Relaxed surfaces of Bi2Mg4O9 (P-3c1)

Miller indices refer to the conventional cell with roughly a = 5.4 Å, c = 14.4 Å. A slab's termination, or an adsorbate's site, needn't be the most stable one. Unless it was free, the lattice is the bulk crystal's, which may come from another functional.

A (01-12) slab (12 Bi, 24 Mg and 54 O atoms), relaxed in r2SCAN+rVV10:
90
Lattice="5.2741 0 0 0 16.8647 0 0 0 24.4672" pbc="T T F"
O 4.464 2.255 7.238
O 3.321 5.111 7.232
O 3.447 10.687 7.238
O 4.591 13.543 7.232
O 4.345 8.03 7.319
O 3.566 16.463 7.319
Mg 2.694 1.313 7.64
Bi 5.143 4.286 7.57
Mg 5.217 9.746 7.64
Bi 2.768 12.718 7.57
Mg 2.73 7.025 7.683
Mg 5.181 15.457 7.683
O 1.085 0.162 8.312
O 1.57 2.964 8.299
O 1.046 5.831 8.318
O 1.552 8.594 8.312
O 1.068 11.396 8.299
O 1.591 14.263 8.318
Mg 5.219 7.448 9.105
Mg 2.693 15.88 9.105
Bi 0 1.661 9.201
Mg 2.581 4.549 9.182
Bi 2.637 10.093 9.201
Mg 0.056 12.981 9.182
O 4.488 3.75 9.517
O 3.423 12.182 9.517
O 3.393 0.988 9.629
O 3.428 6.511 9.561
O 4.518 9.42 9.629
O 4.483 14.944 9.561
O 0.733 7.515 11.048
O 1.904 15.948 11.048
O 0.818 1.925 11.071
O 1.808 4.722 11.083
O 1.819 10.357 11.071
O 0.829 13.154 11.083
Mg 5.236 3.886 11.429
Bi 2.603 6.766 11.407
Mg 2.675 12.319 11.429
Bi 0.034 15.199 11.407
Mg 2.635 1.026 11.489
Mg 0.002 9.458 11.489
O 3.679 2.635 12.19
O 4.164 5.453 12.234
O 4.232 11.067 12.19
O 3.747 13.886 12.234
O 3.679 8.272 12.278
O 4.232 16.704 12.278
Mg 0.002 1.448 12.978
Mg 5.236 7.02 13.038
Mg 2.635 9.88 12.978
Mg 2.675 15.452 13.038
Bi 2.603 4.14 13.06
Bi 0.034 12.572 13.06
O 1.819 0.549 13.396
O 0.733 3.391 13.419
O 1.808 6.185 13.385
O 0.818 8.981 13.396
O 1.904 11.824 13.419
O 0.829 14.617 13.385
O 4.518 1.486 14.838
O 3.393 9.918 14.838
O 3.428 4.395 14.907
O 4.483 12.827 14.907
O 4.488 7.156 14.95
O 3.423 15.589 14.95
Bi 2.637 0.813 15.266
Mg 2.581 6.358 15.285
Bi 0 9.246 15.266
Mg 0.056 14.79 15.285
Mg 5.219 3.458 15.362
Mg 2.693 11.891 15.362
O 1.046 5.076 16.15
O 1.591 13.508 16.15
O 1.552 2.313 16.155
O 1.57 7.943 16.169
O 1.085 10.745 16.155
O 1.068 16.375 16.169
Mg 5.217 1.161 16.827
Mg 2.73 3.882 16.784
Mg 2.694 9.593 16.827
Mg 5.181 12.314 16.784
Bi 5.143 6.62 16.897
Bi 2.768 15.053 16.897
O 4.345 2.876 17.148
O 3.566 11.308 17.148
O 3.447 0.219 17.229
O 3.321 5.796 17.235
O 4.464 8.652 17.229
O 4.591 14.228 17.235

A (01-12) slab (20 Bi, 40 Mg and 90 O atoms), relaxed in r2SCAN+rVV10 with the first 58 atoms held:
150
Lattice="5.2741 0 0 0 16.8647 0 0 0 32.1461" pbc="T T F"
O 3.693 8.281 12.267
O 4.218 16.713 12.267
Mg 0 1.451 13.001
Mg 0 7.019 13.036
Mg 2.637 9.883 13.001
Mg 2.637 15.452 13.036
Bi 2.637 4.146 13.076
Bi 0 12.579 13.076
O 1.814 0.56 13.371
O 0.758 3.398 13.398
O 1.854 6.188 13.373
O 0.823 8.992 13.371
O 1.879 11.83 13.398
O 0.783 14.62 13.373
O 4.516 1.551 14.909
O 3.46 4.389 14.936
O 4.491 7.193 14.933
O 3.395 9.983 14.909
O 4.452 12.821 14.936
O 3.42 15.625 14.933
Bi 2.637 0.802 15.231
Bi 0 9.234 15.231
Mg 0 3.497 15.305
Mg 2.637 6.361 15.271
Mg 2.637 11.929 15.305
Mg 0 14.794 15.271
O 1.056 5.1 16.04
O 1.581 13.532 16.04
O 1.581 2.322 16.107
O 1.566 7.927 16.073
O 1.056 10.755 16.107
O 1.071 16.36 16.073
Mg 2.637 3.925 16.841
Mg 0 12.358 16.841
Mg 0 1.061 16.875
Bi 0 6.62 16.915
Mg 2.637 9.493 16.875
Bi 2.637 15.053 16.915
O 3.42 0.23 17.213
O 4.452 3.034 17.21
O 3.395 5.872 17.237
O 4.491 8.662 17.213
O 3.46 11.466 17.21
O 4.516 14.304 17.237
O 1.879 4.025 18.748
O 0.758 12.457 18.748
O 0.783 1.235 18.773
O 0.823 6.863 18.775
O 1.854 9.667 18.773
O 1.814 15.295 18.775
Mg 2.637 0.403 19.11
Bi 0 3.276 19.07
Mg 2.637 5.971 19.145
Mg 0 8.835 19.11
Bi 2.637 11.708 19.07
Mg 0 14.403 19.145
O 3.693 7.574 19.879
O 4.218 16.006 19.879
O 4.466 2.255 7.238
O 3.332 5.106 7.229
O 3.446 10.687 7.238
O 4.58 13.539 7.229
O 4.356 8.026 7.312
O 3.556 16.459 7.312
Mg 2.692 1.312 7.633
Bi 5.155 4.284 7.568
Mg 5.219 9.744 7.633
Bi 2.756 12.717 7.568
Mg 2.743 7.022 7.679
Mg 5.168 15.455 7.679
O 1.078 0.159 8.306
O 1.575 2.962 8.294
O 1.06 5.83 8.312
O 1.559 8.591 8.306
O 1.062 11.395 8.294
O 1.577 14.262 8.312
Mg 5.234 7.448 9.101
Mg 2.677 15.88 9.101
Bi 5.272 1.659 9.199
Mg 2.594 4.545 9.178
Bi 2.64 10.091 9.199
Mg 0.044 12.977 9.178
O 4.5 3.751 9.517
O 3.411 12.184 9.517
O 3.388 0.989 9.624
O 3.449 6.508 9.554
O 4.523 9.421 9.624
O 4.462 14.941 9.554
O 0.753 7.509 11.044
O 1.884 15.942 11.044
O 0.817 1.923 11.066
O 1.843 4.717 11.083
O 1.82 10.356 11.066
O 0.794 13.15 11.083
Mg 5.266 3.884 11.425
Bi 2.628 6.763 11.4
Mg 2.645 12.317 11.425
Bi 0.009 15.195 11.4
Mg 2.632 1.029 11.481
Mg 0.005 9.462 11.481
O 3.695 2.629 12.208
O 4.197 5.45 12.239
O 4.216 11.061 12.208
O 3.714 13.882 12.239
O 3.714 1.972 19.907
O 4.216 4.793 19.938
O 4.197 10.405 19.907
O 3.695 13.226 19.938
Bi 0.009 0.659 20.746
Mg 2.645 3.538 20.721
Mg 0.005 6.393 20.665
Bi 2.628 9.092 20.746
Mg 5.266 11.97 20.721
Mg 2.632 14.825 20.665
O 0.794 2.705 21.063
O 1.82 5.499 21.08
O 0.753 8.345 21.102
O 1.843 11.137 21.063
O 0.817 13.931 21.08
O 1.884 16.778 21.102
O 4.523 6.433 22.522
O 3.388 14.866 22.522
O 4.462 0.914 22.592
O 3.411 3.671 22.629
O 3.449 9.346 22.592
O 4.5 12.103 22.629
Bi 2.64 5.764 22.947
Bi 5.272 14.196 22.947
Mg 0.044 2.878 22.968
Mg 5.234 8.407 23.045
Mg 2.594 11.31 22.968
Mg 2.677 16.839 23.045
O 1.577 1.593 23.834
O 1.559 7.263 23.84
O 1.06 10.025 23.834
O 1.078 15.696 23.84
O 1.062 4.46 23.852
O 1.575 12.892 23.852
Mg 5.168 0.4 24.467
Mg 5.219 6.111 24.513
Mg 2.743 8.832 24.467
Mg 2.692 14.543 24.513
Bi 2.756 3.138 24.578
Bi 5.155 11.57 24.578
O 4.356 7.828 24.834
O 3.556 16.261 24.834
O 4.58 2.316 24.917
O 3.446 5.167 24.908
O 3.332 10.748 24.917
O 4.466 13.6 24.908
